Relaxed crystal structures

CsGd(SO4)2 (R32), relaxed in r2SCAN:
{"group": "R32", "cell": {"a": 5.148, "c": 26.824}, "sites": [["Cs", "3a", 0, 0, 0], ["Gd", "3b", 0, 0, 0.5], ["S", "6c", 0, 0, 0.2397], ["O", "6c", 0, 0, 0.2938], ["O", "18f", 0.0492, 0.6377, 0.8868]]}

CsV(SO4)2 (P-3), relaxed in r2SCAN:
{"group": "P-3", "cell": {"a": 4.896, "c": 8.837}, "sites": [["V", "1a", 0, 0, 0], ["Cs", "1b", 0, 0, 0.5], ["S", "2d", "1/3", "2/3", 0.1895], ["O", "2d", "1/3", "2/3", 0.3539], ["O", "6g", 0.2895, 0.361, 0.1331]]}

CsCuSO4 (F-43m), relaxed in r2SCAN:
{"group": "F-43m", "cell": {"a": 8.076}, "sites": [["S", "4a", 0, 0, 0], ["Cs", "4b", 0.5, 0.5, 0.5], ["Cu", "4c", 0.25, 0.25, 0.25], ["O", "16e", 0.1058, 0.1058, 0.1058]]}

CsLiSO4 (F-43m), relaxed in r2SCAN:
{"group": "F-43m", "cell": {"a": 7.947}, "sites": [["S", "4a", 0, 0, 0], ["Cs", "4d", 0.75, 0.75, 0.75], ["Li", "4c", 0.25, 0.25, 0.25], ["O", "16e", 0.1075, 0.1075, 0.1075]]}
